Relaxed surfaces of Zr3C2O4Sc2 (P-3m1)

Miller indices refer to the conventional cell with roughly a = 3.3 Å, c = 13.1 Å. A slab's termination, or an adsorbate's site, needn't be the most stable one. Unless it was free, the lattice is the bulk crystal's, which may come from another functional.

A (0001) slab with NH3 added as an adsorbate (C8H3NO16Sc8Zr12), relaxed in r2SCAN with the first 24 atoms held:
48
Lattice="6.6656 0 0 -3.3328 5.7726 0 0 0 27.0775" pbc="T T F"
O 0 1.924 6.187
O 3.333 1.924 6.187
O -1.666 4.811 6.187
O 1.666 4.811 6.187
Sc 1.666 0.962 6.851
Sc 4.999 0.962 6.851
Sc 0 3.848 6.851
Sc 3.333 3.848 6.851
O 0 0 8.246
O 3.333 0 8.246
O -1.666 2.886 8.246
O 1.666 2.886 8.246
Zr 0 1.924 9.727
Zr 3.333 1.924 9.727
Zr -1.666 4.811 9.727
Zr 1.666 4.811 9.727
C 1.666 0.962 10.867
C 4.999 0.962 10.867
C 0 3.848 10.867
C 3.333 3.848 10.867
Zr 0 0 12.289
Zr 3.333 0 12.289
Zr -1.666 2.886 12.289
Zr 1.666 2.886 12.289
C 0 1.924 13.709
C 3.333 1.919 13.71
C -1.662 4.813 13.71
C 1.662 4.813 13.71
Zr 3.333 3.848 14.842
Zr 1.662 0.965 14.854
Zr 5.004 0.965 14.854
Zr 0 3.843 14.854
O 3.333 0 16.29
O 1.699 2.905 16.34
O 4.967 2.906 16.34
O 3.332 5.735 16.34
Sc 3.332 1.94 17.659
Sc -1.68 4.802 17.659
Sc 1.68 4.803 17.659
Sc 0 1.924 17.981
O 1.72 0.931 18.386
O 4.945 0.931 18.386
O 3.333 3.848 18.439
O 0 3.911 18.386
N 0 1.924 20.327
H 0.053 0.976 20.677
H -0.848 2.352 20.677
H 0.795 2.444 20.677
